Relaxed structures: Pnma CaTiO3(100) on Fm-3m GeTe(110)

2 cells of CaTiO3(100) on 3 of GeTe(110), with [010] along [1-1-2]; the film is strained by −4.0% and −4.5% in the plane and +3.4% along its normal. The learned potential PET-MAD placed the film on the substrate, for up to three pairs of terminations. DFT then relaxed up to 6 Å on each side of the interface, with the rest of the substrate held and the rest of the film rigid, and the same atoms of each slab alone.

The interface (28 Ca, 33 Ge, 84 O, 33 Te and 28 Ti atoms), relaxed in r2SCAN+rVV10:
206
Lattice="4.2036 5.9447 0 -8.4071 5.9447 0 0 0 56" pbc="T T F"
Te 0.003 2.885 6.862
Te -4.201 8.83 6.862
Te 0.002 8.83 6.862
Ge 0.003 0.172 7.155
Ge -4.2 6.117 7.155
Ge 0.003 6.117 7.155
Ge -2.098 3.04 8.749
Ge 2.106 3.04 8.749
Ge -2.098 8.985 8.749
Te -6.303 5.878 8.992
Te -2.099 5.878 8.992
Te 2.104 5.878 8.992
Te 0 2.919 11.192
Te -4.204 8.864 11.192
Te 0 8.864 11.192
Ge 0.002 0.193 11.275
Ge -4.202 6.138 11.275
Ge 0.002 6.138 11.275
Ge -2.102 2.972 13.228
Ge 2.102 2.972 13.228
Te -6.305 5.945 13.228
Te -2.102 5.945 13.228
Te 2.102 5.945 13.228
Ge -2.102 8.917 13.228
Ge 0 0 15.33
Te -4.204 2.972 15.33
Te 0 2.972 15.33
Ge -4.204 5.945 15.33
Ge 0 5.945 15.33
Te -4.204 8.917 15.33
Ge -2.102 2.972 17.432
Ge 2.102 2.972 17.432
Te -6.305 5.945 17.432
Te -2.102 5.945 17.432
Te 2.102 5.945 17.432
Ge -2.102 8.917 17.432
Ge 0 0 19.533
Te -4.204 2.972 19.533
Te 0 2.972 19.533
Ge -4.204 5.945 19.533
Ge 0 5.945 19.533
Te -4.204 8.917 19.533
Ge -2.102 2.972 21.635
Ge 2.102 2.972 21.635
Te -6.305 5.945 21.635
Te -2.102 5.945 21.635
Te 2.102 5.945 21.635
Ge -2.102 8.917 21.635
Ge -0.023 0.241 23.645
Ge 0.006 6.167 23.611
Te -0.04 2.964 23.69
Ge -4.099 6.143 23.686
Te -4.196 8.894 23.656
Te 0.037 8.889 23.695
Te -6.303 5.934 25.851
Te -2.127 5.938 25.879
Ge -2.224 9.028 25.901
Ge -2.145 3.143 26.042
Ge 2.109 3.138 25.987
Te 2.14 5.961 26.028
Ge 0.065 0.263 27.689
Ge -4.18 6.241 27.688
Te -4.231 8.907 27.766
Te 0.093 2.926 27.933
Te -0.135 8.988 27.902
Ge 0.171 6.375 28.439
O 0.669 6.905 30.234
O -1.312 4.426 30.425
O -5.48 7.309 30.374
O -3.548 10.082 30.456
Ca -7.448 6.325 30.812
Ca -3.221 3.269 30.886
O 1.448 4.457 30.939
O -2.758 7.451 30.904
O -5.235 4.742 31.121
O -1.173 1.823 31.158
Ti -0.133 3.444 31.26
Ti -4.296 6.395 31.282
Ti -2.284 9.25 31.31
Ti 1.977 6.184 31.426
Ca -5.27 9.187 31.639
Ca -1.083 6.261 31.713
O 1.117 2.076 32.48
O -3.061 5.074 32.516
O 3.542 5.554 32.457
O -0.611 8.498 32.494
O -0.603 4.056 32.969
O 1.108 6.516 32.956
O -4.816 7.031 32.953
O -3.053 9.505 32.99
Ca -0.93 1.715 33.732
Ca -5.148 4.688 33.707
O -1.361 6.447 34.048
O -5.58 9.427 33.993
Ti -2.14 4.722 34.101
Ti -6.354 7.707 34.076
Ti -0.033 7.766 34.14
Ti -4.203 10.693 34.134
O -2.724 2.938 34.276
O -6.948 5.927 34.259
Ca 0.981 4.771 34.51
Ca -3.225 7.731 34.493
O 0.685 2.358 35.273
O -3.527 5.319 35.28
O 3.166 5.883 35.261
O -1.038 8.877 35.272
O -1.033 4.373 35.793
O 0.693 6.832 35.788
O -5.236 7.347 35.777
O -3.522 9.801 35.774
Ca -3.196 3.285 36.611
Ca -7.4 6.258 36.611
O 1.431 4.471 36.797
O -2.773 7.443 36.797
Ti 0.015 3.244 36.935
Ti -4.189 6.216 36.935
Ti 2.116 6.214 36.934
Ti -2.087 9.187 36.934
O -1.399 2.013 37.073
O -5.603 4.985 37.073
Ca -0.976 6.172 37.255
Ca -5.18 9.144 37.255
O 1.073 2.1 38.108
O -3.131 5.073 38.108
O 3.546 5.597 38.108
O -0.657 8.569 38.108
O -0.661 4.112 38.573
O 1.074 6.559 38.574
O -4.864 7.084 38.573
O -3.13 9.531 38.574
Ca -0.976 1.712 39.426
Ca -5.179 4.685 39.426
O -1.398 6.471 39.611
O -5.602 9.444 39.611
Ti -2.087 4.729 39.746
Ti -6.291 7.701 39.746
Ti 0.016 7.703 39.744
Ti -4.187 10.675 39.744
O -2.772 2.985 39.885
O -6.976 5.957 39.885
Ca 1.007 4.771 40.069
Ca -3.197 7.743 40.069
O 0.689 2.372 40.921
O -3.515 5.345 40.921
O 3.161 5.869 40.919
O -1.043 8.842 40.919
O -1.043 4.384 41.39
O 0.692 6.829 41.386
O -5.246 7.356 41.39
O -3.512 9.802 41.386
Ca -3.196 3.285 42.237
Ca -7.4 6.258 42.237
O 1.431 4.471 42.423
O -2.773 7.443 42.423
Ti 0.015 3.244 42.561
Ti -4.189 6.216 42.561
Ti 2.116 6.214 42.56
Ti -2.087 9.187 42.56
O -1.399 2.013 42.699
O -5.603 4.985 42.699
Ca -0.976 6.172 42.882
Ca -5.18 9.144 42.882
O 1.073 2.1 43.735
O -3.131 5.073 43.735
O 3.546 5.597 43.734
O -0.657 8.569 43.734
O -0.644 4.119 44.202
O 1.071 6.543 44.202
O -4.847 7.092 44.202
O -3.132 9.515 44.202
Ca -0.946 1.692 45.017
Ca -5.149 4.664 45.017
O -1.42 6.487 45.23
O -5.624 9.459 45.23
Ti -2.019 4.706 45.386
Ti 0.061 7.646 45.385
Ti -6.223 7.679 45.386
Ti -4.143 10.618 45.385
O -2.798 3.003 45.493
O -7.002 5.975 45.493
Ca 0.998 4.776 45.72
Ca -3.205 7.748 45.72
O 0.681 2.44 46.543
O -3.523 5.413 46.543
O 3.096 5.854 46.544
O -1.107 8.827 46.544
O -1.069 4.358 46.972
O 0.705 6.865 46.971
O -5.272 7.331 46.972
O -3.499 9.837 46.971
Ca -3.071 3.197 47.873
Ca -7.274 6.17 47.873
Ti 0.159 3.056 48.202
Ti -4.045 6.028 48.202
Ti 2.343 6.144 48.202
Ti -1.861 9.116 48.202
O 1.014 4.768 48.542
Ca -0.911 6.129 48.51
O -3.189 7.74 48.542
Ca -5.114 9.101 48.51
O -1.362 1.989 48.595
O -5.566 4.962 48.595
O 1.357 2.151 49.107
O -2.846 5.123 49.107
O 3.595 5.316 49.108
O -0.609 8.289 49.108

The strained slab of Pnma CaTiO3(100) alone (28 Ca, 84 O and 28 Ti atoms), relaxed in r2SCAN+rVV10:
140
Lattice="4.2036 5.9447 0 -8.4071 5.9447 0 0 0 32" pbc="T T F"
O -1.322 4.342 6.64
O 0.63 7.102 6.64
O -5.525 7.315 6.64
O -3.574 10.075 6.64
O 1.404 4.485 7.146
O -2.799 7.457 7.146
O -1.004 1.729 7.24
Ca -3.254 3.32 7.236
O -5.209 4.702 7.24
Ca -7.457 6.292 7.236
Ti -0.127 3.435 7.54
Ti 1.883 6.277 7.54
Ti -4.33 6.408 7.54
Ti -2.321 9.25 7.54
Ca -1.098 6.254 7.894
Ca -5.302 9.227 7.894
O 1.103 2.123 8.764
O -3.101 5.096 8.764
O 3.531 5.556 8.764
O -0.673 8.528 8.764
O -0.647 4.052 9.201
O 1.128 6.562 9.201
O -4.85 7.024 9.201
O -3.075 9.534 9.201
Ca -0.965 1.701 9.996
Ca -5.169 4.674 9.996
O -1.373 6.448 10.269
O -5.577 9.421 10.269
Ti -2.16 4.747 10.363
Ti -6.364 7.72 10.363
Ti -0.031 7.757 10.363
Ti -4.235 10.729 10.363
O -2.748 2.962 10.511
O -6.951 5.934 10.511
Ca 0.973 4.789 10.737
Ca -3.231 7.761 10.737
O 0.662 2.36 11.529
O -3.542 5.332 11.529
O 3.16 5.892 11.529
O -1.044 8.865 11.529
O -1.049 4.382 12.029
O 0.683 6.831 12.029
O -5.253 7.354 12.029
O -3.521 9.803 12.029
Ca -3.212 3.291 12.862
Ca -7.415 6.263 12.862
O 1.416 4.476 13.048
O -2.788 7.448 13.048
Ti -0.001 3.249 13.186
Ti -4.204 6.222 13.186
Ti 2.101 6.22 13.184
Ti -2.102 9.192 13.184
O -1.415 2.018 13.324
O -5.618 4.991 13.324
Ca -0.992 6.178 13.506
Ca -5.195 9.15 13.506
O 1.058 2.106 14.359
O -3.146 5.078 14.359
O 3.531 5.603 14.359
O -0.673 8.575 14.359
O -0.676 4.117 14.823
O 1.058 6.564 14.824
O -4.88 7.09 14.823
O -3.145 9.537 14.824
Ca -0.991 1.718 15.677
Ca -5.195 4.69 15.677
O -1.414 6.477 15.862
O -5.617 9.449 15.862
Ti -2.103 4.734 15.997
Ti -6.306 7.707 15.997
Ti 0.001 7.708 15.995
Ti -4.203 10.681 15.995
O -2.788 2.99 16.136
O -6.991 5.963 16.136
Ca 0.991 4.776 16.32
Ca -3.212 7.748 16.32
O 0.673 2.378 17.172
O -3.53 5.35 17.172
O 3.145 5.875 17.17
O -1.058 8.847 17.17
O -1.058 4.389 17.64
O 0.676 6.835 17.637
O -5.262 7.362 17.64
O -3.527 9.807 17.637
Ca -3.212 3.291 18.488
Ca -7.415 6.263 18.488
O 1.416 4.476 18.674
O -2.788 7.448 18.674
Ti -0.001 3.249 18.812
Ti -4.204 6.222 18.812
Ti 2.101 6.22 18.811
Ti -2.102 9.192 18.811
O -1.415 2.018 18.95
O -5.618 4.991 18.95
Ca -0.992 6.178 19.132
Ca -5.195 9.15 19.132
O 1.058 2.106 19.985
O -3.146 5.078 19.985
O 3.531 5.603 19.985
O -0.673 8.575 19.985
O -0.659 4.125 20.452
O 1.056 6.548 20.452
O -4.863 7.097 20.452
O -3.148 9.521 20.452
Ca -0.961 1.697 21.268
Ca -5.165 4.67 21.268
O -1.435 6.492 21.481
O -5.639 9.464 21.481
Ti -2.035 4.712 21.637
Ti -6.238 7.684 21.637
Ti 0.045 7.651 21.636
Ti -4.158 10.624 21.636
O -2.813 3.008 21.744
O -7.017 5.981 21.744
Ca 0.983 4.782 21.971
Ca -3.221 7.754 21.971
O 0.666 2.446 22.794
O -3.538 5.418 22.794
O 3.081 5.86 22.794
O -1.122 8.832 22.794
O -1.084 4.364 23.222
O 0.69 6.87 23.222
O -5.287 7.336 23.222
O -3.514 9.843 23.222
Ca -3.086 3.203 24.123
Ca -7.289 6.175 24.123
Ti 0.144 3.061 24.453
Ti -4.06 6.034 24.453
Ti 2.328 6.149 24.453
Ti -1.876 9.121 24.453
O -1.377 1.995 24.846
O 0.999 4.773 24.793
O -5.581 4.967 24.846
Ca -0.926 6.135 24.761
O -3.205 7.746 24.793
Ca -5.13 9.107 24.761
O 1.342 2.157 25.358
O -2.862 5.129 25.358
O 3.579 5.322 25.358
O -0.624 8.294 25.358
